Relaxed structures from a DFT study of Cl substituting for Si at the metastable form of the coincidence interface of Si-terminated NiSi2(111) with O-terminated α-quartz SiO2(0001)

They can include metastable forms and reference structures, such as a clean host or a free molecule. Learned potentials proposed many of the starting structures, and made any amorphous part.

A periodic cell (Ni37O48Si94), relaxed in r2SCAN with the first 33 atoms held:
179
Lattice="9.52 3.2978 0 -7.616 6.5957 0 -0.1649 -0.3403 27.5244" pbc="T T T"
Si -4.725 6.438 22.574
Si 0.007 7.894 22.567
Si -1.216 3.281 22.749
Si 3.422 4.505 22.912
O 3.299 1.285 23.177
O 0.062 6.481 23.345
O -1.65 4.631 23.546
O 7.673 2.518 23.643
O -0.281 2.346 23.702
O 2.869 5.795 23.733
O -5.008 5.403 23.787
O 3.897 3.492 24.135
Si -0.904 5.771 24.498
Si 3.814 1.872 24.638
Si 0.181 2.374 25.287
Si 2.185 5.782 25.254
Si 0.182 8.958 25.283
Si -5.48 5.61 25.359
Si 5.989 5.664 25.499
Ni -1.783 7.681 25.869
Ni 2.107 1.283 26.104
Ni 4.049 4.513 26.11
Ni 0.314 4.602 26.08
Ni -1.708 1.211 26.214
Ni 2.094 7.889 26.163
Ni -3.618 4.494 26.277
Si 0.221 0.179 26.719
Si 5.904 3.304 26.705
Si 3.986 6.716 26.737
Si 2.149 3.438 26.804
Si -1.619 3.474 26.782
Si -3.626 6.698 26.785
Si 0.19 6.78 26.765
Si -1.548 8.122 0.687
Si 2.293 1.588 0.824
Si 4.196 4.81 0.811
Si 0.423 4.879 0.816
Si -1.516 1.577 0.89
Si -3.377 4.896 0.93
Si 2.287 8.177 0.863
Ni 6.106 3.712 1.596
Ni 4.212 7.028 1.604
Ni 0.371 7.08 1.645
Ni 0.387 0.489 1.664
Ni -1.473 3.774 1.684
Ni 2.304 3.769 1.699
Ni -3.424 7.087 1.672
Si 0.409 2.67 2.42
Si 4.205 2.664 2.403
Si 6.122 5.93 2.35
Si -5.329 5.955 2.356
Si -1.509 5.985 2.394
Si 2.283 5.976 2.374
Si 0.392 9.262 2.384
Si 6.104 3.736 3.914
Si 4.197 7.047 3.927
Si 0.385 7.07 3.948
Si 0.378 0.48 3.969
Si -1.502 3.771 3.974
Si 2.305 3.763 3.984
Si -3.417 7.065 3.957
Ni 4.218 2.654 4.744
Ni -5.334 5.949 4.688
Ni 6.107 5.93 4.68
Ni -1.513 5.977 4.731
Ni 2.287 5.974 4.727
Ni 0.386 9.26 4.734
Ni 0.394 2.678 4.77
Si -3.421 4.845 5.443
Si 2.304 1.55 5.478
Si -1.515 1.562 5.502
Si 0.384 4.886 5.517
Si 4.196 4.854 5.464
Si -1.505 8.159 5.538
Si 2.291 8.166 5.503
Si 6.101 5.934 7.04
Si 4.224 2.621 7.071
Si 0.378 2.682 7.095
Si -5.318 5.944 7.051
Si -1.532 5.974 7.075
Si 2.295 5.986 7.077
Si 0.389 9.24 7.08
Ni -3.429 4.828 7.7
Ni 4.186 4.827 7.742
Ni -1.499 1.541 7.805
Ni 2.313 1.555 7.758
Ni 0.373 4.907 7.826
Ni 2.293 8.168 7.809
Ni -1.506 8.152 7.875
Si 2.275 3.772 8.543
Si 0.428 0.456 8.606
Si -1.573 3.778 8.586
Si 6.091 3.763 8.589
Si -3.399 6.951 8.643
Si 4.221 7.058 8.592
Si 0.41 7.121 8.689
Si 2.416 1.604 10.047
Si 4.113 4.732 10.088
Si -1.539 1.572 10.155
Si 0.268 4.979 10.177
Si 2.413 8.245 10.284
Si -1.589 8.171 10.387
Ni -1.646 3.799 10.836
Ni 6.069 3.795 10.832
Ni 2.096 3.879 10.786
Ni 4.181 6.916 10.805
Ni 0.454 0.591 10.857
Ni -3.316 6.805 10.909
Ni 0.459 7.201 10.951
Ni 4.004 2.575 11.467
Si 0.332 2.737 11.595
Si 8.012 2.822 11.716
Si -1.367 5.992 11.736
Si 2.239 6.007 11.675
Si 6.091 5.888 11.751
Si -4.159 5.066 12.07
Si 2.473 0.811 12.265
Ni 4.068 4.925 12.425
Si -1.437 3.079 13.123
Si 3.627 2.894 13.635
Si 4.261 6.847 13.71
Si 8.049 4.067 13.786
Si -0.935 5.234 13.928
O 2.991 7.709 14.345
O -0.158 0.196 14.573
O 4.625 1.954 14.554
O 2.283 3.065 14.561
O 0.548 5.092 14.614
O 6.792 4.173 14.848
O -1.825 6.147 14.905
O 5.226 6.486 14.984
Si 2.219 8.735 15.342
Si 1.401 4.025 15.506
Si -2.604 7.378 15.602
Si 6.096 5.351 15.742
O 0.864 8.089 15.956
O -3.909 6.697 16.242
O 0.386 3.071 16.351
O -2.259 2.908 16.464
O 2.409 4.855 16.468
O -6.359 5.856 16.574
O 5.089 4.576 16.728
O -1.655 7.992 16.751
Si -0.129 8.209 17.232
Si -0.92 3.186 17.316
Si -4.965 6.148 17.316
Si 3.659 4.599 17.476
O -0.885 4.685 17.907
O 7.572 3.054 17.962
O -4.481 4.776 18.049
O 3.474 3.151 18.147
O 0.285 7.048 18.276
O 2.422 0.702 18.419
O -0.927 2.12 18.52
O 3.689 5.796 18.548
Si -0.311 5.734 18.997
Si 2.982 2.009 19.171
Si 7.942 4.081 19.157
Si 4.324 7.141 19.175
O 3.118 7.989 19.808
O 0.904 5.089 19.861
O -1.584 6.161 19.882
O 1.729 2.576 20.005
O -0.444 0.16 20.092
O 4.253 1.594 20.081
O 6.624 4.415 20.056
O -4.121 3.415 20.304
Si 1.125 3.809 20.84
Si 2.344 8.949 20.833
Si -2.447 7.104 20.854
Si 5.916 5.417 21.127
O -0.352 3.515 21.41
O -3.44 6.083 21.649
O -6.09 6.461 21.716
O 1.326 8.001 21.657
O -1.397 7.959 21.755
O 4.65 4.75 21.897
O 2.153 4.024 22.058
O -2.566 2.537 22.286

A periodic cell (ClNi37O48Si93), relaxed in r2SCAN with the first 33 atoms held:
179
Lattice="9.52 3.2978 0 -7.616 6.5957 0 -0.1649 -0.3403 27.5244" pbc="T T T"
Si -4.725 6.438 22.574
Si 0.007 7.894 22.567
Si -1.216 3.281 22.749
Si 3.422 4.505 22.912
O 3.299 1.285 23.177
O 0.062 6.481 23.345
O -1.65 4.631 23.546
O 7.673 2.518 23.643
O -0.281 2.346 23.702
O 2.869 5.795 23.733
O -5.008 5.403 23.787
O 3.897 3.492 24.135
Si -0.904 5.771 24.498
Si 3.814 1.872 24.638
Si 0.181 2.374 25.287
Si 2.185 5.782 25.254
Si 0.182 8.958 25.283
Si -5.48 5.61 25.359
Si 5.989 5.664 25.499
Ni -1.783 7.681 25.869
Ni 2.107 1.283 26.104
Ni 4.049 4.513 26.11
Ni 0.314 4.602 26.08
Ni -1.708 1.211 26.214
Ni 2.094 7.889 26.163
Ni -3.618 4.494 26.277
Si 0.221 0.179 26.719
Si 5.904 3.304 26.705
Si 3.986 6.716 26.737
Si 2.149 3.438 26.804
Si -1.619 3.474 26.782
Si -3.626 6.698 26.785
Si 0.19 6.78 26.765
Si -1.546 8.143 0.685
Si 2.293 1.608 0.824
Si 4.198 4.832 0.811
Si 0.424 4.901 0.812
Si -1.519 1.603 0.889
Si -3.375 4.923 0.931
Si 2.286 8.201 0.861
Ni 6.104 3.736 1.601
Ni 0.37 7.104 1.638
Ni 4.211 7.055 1.601
Ni 0.382 0.515 1.656
Ni -1.468 3.801 1.681
Ni 2.308 3.793 1.687
Ni -3.421 7.119 1.674
Si -5.33 5.989 2.345
Si 6.122 5.962 2.339
Si 0.416 2.698 2.411
Si 4.203 2.696 2.408
Si -1.509 6.013 2.392
Si 2.281 6.001 2.361
Si 0.391 9.286 2.378
Si 6.103 3.782 3.914
Si 0.381 7.111 3.938
Si 4.193 7.094 3.922
Si 0.381 0.525 3.959
Si -1.49 3.816 3.967
Si 2.312 3.806 3.969
Si -3.415 7.122 3.961
Ni -5.332 6.009 4.674
Ni -1.513 6.025 4.732
Ni 2.28 6.014 4.706
Ni 6.11 5.984 4.66
Ni 0.385 9.3 4.725
Ni 0.416 2.721 4.759
Ni 4.214 2.713 4.759
Si -3.425 4.898 5.422
Si -1.506 1.614 5.46
Si 2.313 1.603 5.508
Si 0.384 4.926 5.508
Si 4.196 4.919 5.457
Si -1.509 8.214 5.534
Si 2.296 8.209 5.475
Si -5.323 6.03 7.027
Si 2.272 6.023 7.048
Si 6.108 6.003 7
Si 0.42 2.731 7.083
Si 4.216 2.723 7.093
Si 8.005 2.709 7.064
Si -1.529 6.055 7.065
Ni -1.494 1.621 7.744
Ni -3.437 4.912 7.689
Ni 4.19 4.938 7.741
Ni 2.329 1.614 7.831
Ni 0.354 4.951 7.828
Ni 2.309 8.216 7.777
Ni -1.511 8.235 7.879
Si -1.559 3.814 8.546
Si 0.412 0.529 8.554
Si 2.309 3.835 8.565
Si 6.097 3.865 8.576
Si -3.395 7.079 8.637
Si 4.207 7.096 8.577
Si 0.395 7.171 8.641
Si -3.453 4.893 10.04
Si -1.432 1.611 10.102
Si 4.19 4.864 10.16
Si 0.312 5.015 10.186
Si 2.333 8.248 10.165
Si 2.467 1.647 10.327
Si -1.562 8.312 10.458
Ni 0.505 0.523 10.781
Ni -1.564 3.825 10.78
Ni 2.15 3.921 10.77
Ni 6.19 3.938 10.782
Ni 4.162 7.09 10.805
Ni -3.326 6.955 10.896
Ni 0.431 7.276 10.903
Ni 4.179 2.751 11.414
Si 0.401 2.709 11.459
Si -5.296 5.974 11.569
Si 2.214 6.086 11.584
Si 8.047 2.907 11.701
Si -1.343 6.04 11.718
Ni 3.822 4.903 12.512
Cl -3.024 3.341 12.673
Si -0.956 2.983 13.295
Si 3.696 2.862 13.567
Si 8.12 4.034 13.833
Si -0.704 5.253 13.921
Si 3.832 6.273 14.125
O 2.275 2.895 14.442
O 4.632 1.85 14.484
O 2.865 7.515 14.507
O -0.141 0.065 14.63
O 0.771 5.152 14.662
O 6.79 4.164 14.816
O -1.668 6.106 14.902
O 5.064 6.341 15.184
Si 1.552 3.945 15.446
Si -2.574 7.286 15.544
Si 2.168 8.634 15.459
Si 6.162 5.3 15.8
O -3.887 6.55 16.121
O 0.8 8.034 16.055
O -2.15 2.941 16.321
O 2.708 4.711 16.307
O 0.512 3.097 16.371
O -6.352 5.76 16.635
O -1.728 7.943 16.762
O 5.324 4.518 16.934
Si -0.855 3.178 17.263
Si -4.92 6.123 17.275
Si -0.218 8.164 17.302
Si 3.809 4.579 17.507
O -0.878 4.655 17.898
O 7.513 3.007 18.017
O -4.41 4.817 18.098
O 2.479 0.767 18.275
O 3.53 3.21 18.274
O -0.933 2.072 18.427
O 3.685 5.873 18.449
O 0.211 7.023 18.357
Si -0.314 5.661 19.032
Si 3.017 1.983 19.176
Si 7.927 4.08 19.152
Si 4.322 7.174 19.166
O 0.938 5.003 19.827
O 3.099 8.02 19.77
O 4.281 1.491 20.047
O 1.752 2.488 20.036
O 6.625 4.456 20.049
O -1.568 6.025 19.967
O -0.448 0.189 20.096
O -4.17 3.416 20.32
Si 1.143 3.745 20.842
Si 2.336 8.963 20.825
Si -2.427 7.035 20.873
Si 5.905 5.43 21.136
O -0.343 3.48 21.404
O 1.323 8.01 21.647
O -3.435 6.049 21.679
O -6.081 6.458 21.7
O -1.389 7.94 21.737
O 4.651 4.737 21.895
O 2.162 4.006 22.054
O -2.576 2.555 22.286

A periodic cell (ClNi37O48Si93), relaxed in r2SCAN with the first 33 atoms held:
179
Lattice="9.52 3.2978 0 -7.616 6.5957 0 -0.1649 -0.3403 27.5244" pbc="T T T"
Si -4.725 6.438 22.574
Si 0.007 7.894 22.567
Si -1.216 3.281 22.749
Si 3.422 4.505 22.912
O 3.299 1.285 23.177
O 0.062 6.481 23.345
O -1.65 4.631 23.546
O 7.673 2.518 23.643
O -0.281 2.346 23.702
O 2.869 5.795 23.733
O -5.008 5.403 23.787
O 3.897 3.492 24.135
Si -0.904 5.771 24.498
Si 3.814 1.872 24.638
Si 0.181 2.374 25.287
Si 2.185 5.782 25.254
Si 0.182 8.958 25.283
Si -5.48 5.61 25.359
Si 5.989 5.664 25.499
Ni -1.783 7.681 25.869
Ni 2.107 1.283 26.104
Ni 4.049 4.513 26.11
Ni 0.314 4.602 26.08
Ni -1.708 1.211 26.214
Ni 2.094 7.889 26.163
Ni -3.618 4.494 26.277
Si 0.221 0.179 26.719
Si 5.904 3.304 26.705
Si 3.986 6.716 26.737
Si 2.149 3.438 26.804
Si -1.619 3.474 26.782
Si -3.626 6.698 26.785
Si 0.19 6.78 26.765
Si -1.538 8.13 0.687
Si 2.305 1.592 0.826
Si 4.209 4.819 0.812
Si 0.435 4.885 0.817
Si -1.501 1.585 0.893
Si -3.364 4.909 0.932
Si 2.297 8.185 0.863
Ni 6.119 3.721 1.597
Ni 4.224 7.04 1.6
Ni 0.38 7.087 1.644
Ni 0.4 0.494 1.668
Ni -1.459 3.784 1.684
Ni 2.322 3.774 1.694
Ni -3.408 7.102 1.683
Si 6.133 5.941 2.345
Si 0.426 2.679 2.413
Si 4.221 2.679 2.413
Si -5.312 5.967 2.359
Si -1.495 5.993 2.402
Si 2.295 5.984 2.362
Si 0.405 9.268 2.383
Si 6.128 3.754 3.915
Si 0.399 7.08 3.946
Si 4.215 7.064 3.922
Si 0.406 0.488 3.971
Si -1.476 3.784 3.974
Si 2.331 3.773 3.979
Si -3.389 7.096 3.97
Ni 6.126 5.948 4.669
Ni -5.301 5.97 4.697
Ni -1.491 5.987 4.749
Ni 2.303 5.983 4.705
Ni 0.405 9.27 4.734
Ni 0.427 2.688 4.758
Ni 4.246 2.689 4.771
Si -1.488 1.58 5.479
Si 2.336 1.573 5.494
Si -3.396 4.856 5.45
Si 0.412 4.893 5.516
Si 4.212 4.891 5.475
Si 2.319 8.175 5.48
Si -1.483 8.175 5.551
Si -5.279 5.983 7.044
Si 6.133 5.954 7.008
Si 0.44 2.685 7.083
Si 4.249 2.682 7.102
Si -1.492 6.002 7.087
Si 2.302 5.989 7.052
Si 0.418 9.256 7.077
Ni -3.388 4.841 7.732
Ni -1.472 1.574 7.777
Ni 2.356 1.581 7.792
Ni 0.408 4.906 7.84
Ni 4.208 4.907 7.774
Ni 2.338 8.178 7.773
Ni -1.481 8.17 7.906
Si 0.475 0.48 8.568
Si -1.5 3.777 8.563
Si 2.321 3.762 8.609
Si 6.122 3.803 8.58
Si -3.402 7.028 8.632
Si 4.228 7.1 8.602
Si 0.449 7.127 8.668
Si -1.448 1.569 10.12
Si -3.364 4.819 10.108
Si 4.175 4.814 10.102
Si 0.384 4.971 10.207
Si 2.379 8.228 10.199
Si 2.443 1.596 10.324
Si -1.534 8.246 10.457
Ni 0.455 0.528 10.774
Ni -1.467 3.755 10.806
Ni 2.21 3.902 10.847
Ni 6.156 3.91 10.802
Ni 4.265 7.04 10.83
Ni -3.316 6.922 10.852
Ni 0.456 7.196 10.921
Ni 4.191 2.696 11.404
Si 0.444 2.666 11.602
Si -3.334 2.688 11.705
Si 8.051 2.839 11.684
Si -1.365 5.991 11.692
Si 2.275 6.056 11.653
Ni 4.154 5.052 12.423
Si -1.361 3.053 13.101
Cl -4.648 5.349 13.166
Si 3.748 2.98 13.556
Si 8.077 4.029 13.761
Si -0.909 5.23 13.908
Si 4.108 6.753 13.899
O 2.32 3.039 14.386
O -0.149 0.072 14.521
O 4.634 1.934 14.482
O 0.582 5.064 14.578
O 2.765 7.404 14.581
O 6.818 4.146 14.825
O -1.766 6.162 14.903
O 5.208 6.43 15.054
Si 1.465 3.967 15.407
Si 2.127 8.65 15.408
Si -2.628 7.364 15.559
Si 6.143 5.309 15.754
O 0.734 8.126 16.021
O -3.949 6.669 16.157
O 0.459 3.026 16.287
O -2.187 2.885 16.406
O 2.517 4.755 16.36
O -6.399 5.822 16.58
O 5.179 4.529 16.781
O -1.765 7.989 16.778
Si -0.846 3.144 17.263
Si -4.985 6.157 17.271
Si -0.248 8.209 17.292
Si 3.709 4.587 17.454
O -0.822 4.635 17.875
O 7.479 3.041 18.032
O -4.475 4.817 18.046
O 3.499 3.189 18.209
O 2.413 0.747 18.336
O 0.2 7.042 18.316
O -0.876 2.068 18.46
O 3.673 5.848 18.452
Si -0.316 5.68 19.002
Si 4.294 7.17 19.14
Si 2.996 1.996 19.163
Si 7.93 4.095 19.167
O 3.074 8.014 19.757
O 0.922 5.053 19.85
O -1.596 6.045 19.909
O 4.269 1.517 20.039
O 1.752 2.535 20.031
O 6.623 4.493 20.046
O -0.476 0.175 20.127
O -4.19 3.438 20.304
Si 1.136 3.78 20.842
Si -2.434 7.048 20.846
Si 2.333 8.953 20.828
Si 5.893 5.459 21.127
O -0.346 3.492 21.407
O -3.432 6.065 21.673
O -6.078 6.449 21.697
O -1.379 7.932 21.719
O 1.337 7.998 21.669
O 4.647 4.754 21.895
O 2.152 4.017 22.064
O -2.587 2.576 22.285

A slab (ClNi37O48Si93, net moment 3.8 μB), relaxed in r2SCAN with the first 33 atoms held:
179
Lattice="9.52 3.2978 0 -7.616 6.5957 0 0 0 39.92" pbc="T T F"
Si -4.725 6.438 15.118
Si 0.007 7.894 15.111
Si -1.216 3.281 15.294
Si 3.422 4.505 15.457
O 3.299 1.285 15.722
O 0.062 6.481 15.89
O -1.65 4.631 16.091
O -0.281 2.346 16.247
O 0.057 9.114 16.187
O -5.008 5.403 16.331
O 2.869 5.795 16.277
O 3.897 3.492 16.68
Si -0.904 5.771 17.042
Si 3.814 1.872 17.183
Si 0.181 2.374 17.831
Si 2.185 5.782 17.799
Si 0.182 8.958 17.827
Si -5.48 5.61 17.904
Si 5.989 5.664 18.043
Ni -1.783 7.681 18.413
Ni 2.107 1.283 18.648
Ni 0.314 4.602 18.624
Ni 4.049 4.513 18.654
Ni 2.094 7.889 18.708
Ni -3.618 4.494 18.822
Ni 7.812 4.509 18.758
Si 5.904 3.304 19.25
Si 0.221 0.179 19.264
Si 2.149 3.438 19.348
Si -1.619 3.474 19.327
Si -3.626 6.698 19.329
Si 3.986 6.716 19.282
Si 0.19 6.78 19.31
O 2.365 9.021 6.497
O -2.158 7.377 6.635
O 0.923 4.122 6.864
O 5.604 5.745 6.886
O 2.719 2.31 7.579
O 7.405 3.976 7.666
O -0.724 0.844 8.047
Si 1.933 9.235 8.04
O 4.073 2.457 8.07
Si 1.761 3.575 8.131
Si -2.752 7.577 8.123
Si 6.478 5.286 8.165
O -3.747 6.405 8.602
O 0.893 8.163 8.636
O -2.022 3.09 8.764
O 2.734 4.648 8.854
O -6.347 6.038 9.068
O 0.669 3.004 9.189
O 5.406 4.819 9.293
O -1.659 7.825 9.29
Si -4.889 6.228 9.722
Si -0.81 3.177 9.826
Si -0.179 8.156 9.833
Si 3.929 4.667 9.938
O -0.831 4.639 10.506
O 7.411 2.968 10.632
O -4.493 4.936 10.625
O 2.663 0.951 10.654
O 3.829 3.349 10.87
O 3.705 5.946 10.9
O 0.283 7.016 10.879
O -1.073 2.081 10.984
Si 3.141 2.119 11.643
Si -0.283 5.693 11.583
Si 7.876 4.065 11.709
Si 4.314 7.219 11.66
O 3.1 8.01 12.355
O 1.822 2.608 12.459
O 0.938 5.094 12.479
O -1.552 6.09 12.499
O 4.265 1.533 12.645
O 9.075 3.5 12.623
O 6.611 4.418 12.672
O 5.363 6.726 12.806
Si 1.166 3.764 13.372
Si -2.432 7.06 13.414
Si 2.331 8.98 13.363
Si 5.893 5.466 13.666
O -0.311 3.441 13.964
O -3.429 6.056 14.234
O 1.321 8.033 14.208
O -6.095 6.473 14.27
O -1.409 7.942 14.332
O 4.644 4.796 14.466
O 2.167 3.958 14.629
O -2.6 2.6 14.844
Si -1.714 7.779 20.763
Si 2.133 1.242 20.896
Si 0.261 4.532 20.886
Si 4.039 4.47 20.884
Si 2.124 7.829 20.936
Si -3.537 4.546 21.003
Si 7.845 4.528 20.963
Ni 0.228 0.138 21.735
Ni 5.943 3.372 21.673
Ni -3.591 6.739 21.745
Ni 0.203 6.734 21.71
Ni 4.049 6.691 21.681
Ni -1.633 3.427 21.751
Ni 2.147 3.428 21.762
Si -5.488 5.613 22.441
Si 2.118 5.633 22.431
Si 5.959 5.593 22.416
Si 0.23 8.917 22.448
Si 0.253 2.324 22.474
Si 4.041 2.32 22.464
Si -1.675 5.639 22.457
Si 0.227 0.131 24.043
Si -1.656 3.428 24.04
Si 2.147 3.422 24.045
Si 5.939 3.401 23.991
Si -3.582 6.724 24.034
Si 0.216 6.729 24.015
Si 4.037 6.712 24.006
Ni 5.948 5.602 24.749
Ni 0.248 2.329 24.822
Ni 4.05 2.313 24.813
Ni -5.487 5.61 24.799
Ni -1.681 5.635 24.794
Ni 2.118 5.636 24.779
Ni 0.22 8.918 24.796
Si -3.571 4.505 25.543
Si 4.031 4.52 25.51
Si 2.147 1.22 25.582
Si 0.217 4.535 25.565
Si 7.853 4.522 25.554
Si -1.673 7.819 25.601
Si 2.123 7.824 25.57
Si 0.248 2.335 27.146
Si 4.053 2.296 27.147
Si -5.467 5.615 27.148
Si -1.683 5.643 27.128
Si 2.116 5.627 27.12
Si 5.948 5.598 27.092
Si 0.233 8.92 27.137
Ni -3.55 4.492 27.846
Ni 4.021 4.496 27.791
Ni 2.151 1.221 27.906
Ni 7.866 4.527 27.859
Ni 0.197 4.553 27.874
Ni -1.663 7.822 27.937
Ni 2.128 7.822 27.884
Si 4.049 6.689 28.605
Si 0.254 0.126 28.691
Si -1.667 3.406 28.72
Si 2.102 3.443 28.664
Si 5.948 3.441 28.672
Si -3.559 6.679 28.709
Si 0.227 6.75 28.743
Si 4.034 4.41 30.121
Si -3.542 4.407 30.247
Si 7.923 4.502 30.214
Si 0.177 4.623 30.246
Si 2.262 1.265 30.316
Si 2.162 7.837 30.257
Si -1.731 7.861 30.419
Ni 4.067 6.631 30.808
Ni 6.031 3.541 30.915
Ni 1.99 3.589 30.925
Ni 0.349 0.13 30.963
Ni -1.613 3.378 31.046
Ni -3.57 6.523 30.959
Ni 0.235 6.81 31.037
Ni 4.018 2.315 31.317
Si -1.651 5.617 31.716
Si 0.351 2.271 31.826
Si -5.453 5.482 31.816
Si 0.232 9.02 31.814
Si 2.088 5.825 31.9
Si 5.92 5.613 32.031
Ni 3.865 4.569 32.355
Si 2.666 2.728 33.033
Si -1.582 2.354 33.257
Si 3.992 6.786 33.27
Si -0.204 0.265 33.372
Cl -1.352 3.573 34.904

A slab (ClNi37O48Si93, net moment 3.8 μB), relaxed in r2SCAN with the first 33 atoms held:
179
Lattice="9.52 3.2978 0 -7.616 6.5957 0 0 0 39.92" pbc="T T F"
Si -4.725 6.438 15.118
Si 0.007 7.894 15.111
Si -1.216 3.281 15.294
Si 3.422 4.505 15.457
O 3.299 1.285 15.722
O 0.062 6.481 15.89
O -1.65 4.631 16.091
O -0.281 2.346 16.247
O 0.057 9.114 16.187
O -5.008 5.403 16.331
O 2.869 5.795 16.277
O 3.897 3.492 16.68
Si -0.904 5.771 17.042
Si 3.814 1.872 17.183
Si 0.181 2.374 17.831
Si 2.185 5.782 17.799
Si 0.182 8.958 17.827
Si -5.48 5.61 17.904
Si 5.989 5.664 18.043
Ni -1.783 7.681 18.413
Ni 2.107 1.283 18.648
Ni 0.314 4.602 18.624
Ni 4.049 4.513 18.654
Ni 2.094 7.889 18.708
Ni -3.618 4.494 18.822
Ni 7.812 4.509 18.758
Si 5.904 3.304 19.25
Si 0.221 0.179 19.264
Si 2.149 3.438 19.348
Si -1.619 3.474 19.327
Si -3.626 6.698 19.329
Si 3.986 6.716 19.282
Si 0.19 6.78 19.31
O 2.369 9.024 6.499
O -2.161 7.374 6.633
O 0.92 4.12 6.866
O 5.606 5.746 6.884
O 2.718 2.309 7.579
O 7.406 3.976 7.665
O -0.723 0.844 8.048
Si 1.934 9.235 8.041
O 4.072 2.456 8.07
Si 1.76 3.573 8.132
Si -2.754 7.575 8.122
Si 6.478 5.287 8.164
O -3.749 6.404 8.601
O 0.892 8.163 8.633
O -2.022 3.091 8.764
O 2.732 4.646 8.854
O -6.349 6.038 9.072
O 0.669 3.002 9.19
O 5.406 4.819 9.29
O -1.659 7.823 9.288
Si -4.889 6.229 9.723
Si -0.811 3.176 9.827
Si -0.18 8.154 9.831
Si 3.929 4.667 9.937
O -0.831 4.638 10.508
O 7.408 2.966 10.631
O -4.492 4.939 10.628
O 2.665 0.954 10.652
O 3.831 3.351 10.872
O 3.707 5.948 10.897
O 0.284 7.015 10.876
O -1.078 2.08 10.984
Si 3.141 2.121 11.643
Si -0.283 5.693 11.583
Si 7.876 4.062 11.708
Si 4.318 7.217 11.66
O 3.104 8.005 12.362
O 1.821 2.61 12.457
O 0.937 5.096 12.48
O -1.554 6.093 12.496
O 4.263 1.534 12.647
O 9.08 3.496 12.616
O 6.615 4.411 12.677
O 5.369 6.721 12.802
Si 1.166 3.766 13.372
Si -2.433 7.06 13.414
Si 2.333 8.979 13.363
Si 5.896 5.462 13.666
O -0.311 3.441 13.963
O -3.429 6.056 14.233
O 1.32 8.035 14.207
O -6.096 6.474 14.271
O -1.409 7.941 14.333
O 4.643 4.797 14.465
O 2.167 3.958 14.629
O -2.599 2.599 14.844
Si -1.712 7.78 20.763
Si 2.131 1.243 20.897
Si 0.259 4.532 20.887
Si 4.036 4.471 20.884
Si 2.122 7.831 20.937
Si -3.538 4.55 21.003
Si 7.843 4.533 20.961
Ni 0.224 0.142 21.735
Ni 5.941 3.376 21.67
Ni -3.589 6.743 21.748
Ni 0.205 6.732 21.715
Ni 4.045 6.691 21.678
Ni -1.636 3.429 21.757
Ni 2.144 3.428 21.766
Si -5.49 5.615 22.432
Si 2.118 5.632 22.437
Si 5.954 5.595 22.419
Si 0.225 8.918 22.442
Si 0.25 2.327 22.477
Si 4.041 2.325 22.468
Si -1.676 5.64 22.463
Si 0.221 0.131 24.041
Si -1.662 3.43 24.046
Si 5.938 3.409 23.988
Si -3.582 6.732 24.036
Si 0.216 6.724 24.019
Si 4.03 6.71 24.004
Si 2.143 3.42 24.051
Ni 0.242 2.327 24.829
Ni 4.055 2.327 24.817
Ni -5.491 5.61 24.779
Ni -1.683 5.639 24.805
Ni 2.12 5.628 24.791
Ni 5.937 5.608 24.754
Ni 0.213 8.917 24.786
Si -3.577 4.512 25.541
Si 4.033 4.523 25.547
Si 7.841 4.521 25.545
Si 2.153 1.22 25.564
Si 0.213 4.535 25.571
Si -1.675 7.824 25.609
Si 2.118 7.824 25.552
Si -5.469 5.618 27.127
Si -1.688 5.647 27.14
Si 2.114 5.62 27.137
Si 5.941 5.605 27.102
Si 0.218 8.917 27.13
Si 0.249 2.332 27.155
Si 4.064 2.316 27.156
Ni -3.564 4.5 27.841
Ni 7.845 4.52 27.838
Ni 2.117 7.828 27.847
Ni 2.178 1.218 27.863
Ni 0.193 4.546 27.884
Ni 4.032 4.51 27.85
Ni -1.665 7.825 27.948
Si 0.261 0.146 28.636
Si 4.027 6.722 28.618
Si -1.679 3.401 28.692
Si 2.104 3.423 28.678
Si 5.959 3.432 28.722
Si -3.558 6.69 28.738
Si 0.227 6.746 28.738
Si -3.566 4.447 30.224
Si 4.041 4.449 30.185
Si 7.927 4.511 30.212
Si 2.121 7.881 30.221
Si 2.292 1.263 30.299
Si 0.152 4.613 30.262
Si -1.726 7.889 30.449
Ni 3.985 6.739 30.83
Ni 0.346 0.197 30.853
Ni 1.966 3.53 30.927
Ni -1.679 3.345 30.985
Ni 6.071 3.556 30.98
Ni -3.553 6.528 31.012
Ni 0.224 6.828 31.02
Ni 4.033 2.354 31.333
Si -1.62 5.62 31.846
Si 5.906 5.694 31.829
Si 2.041 5.77 31.805
Si 0.335 9.032 31.828
Si -5.475 5.577 31.979
Si 0.365 2.278 32.139
Ni 3.81 4.642 32.415
Si 2.711 2.768 33.067
Si -1.093 3.786 33.212
Si -7.362 6.627 33.238
Si 4.243 6.747 33.276
Cl -2.005 3.268 34.985
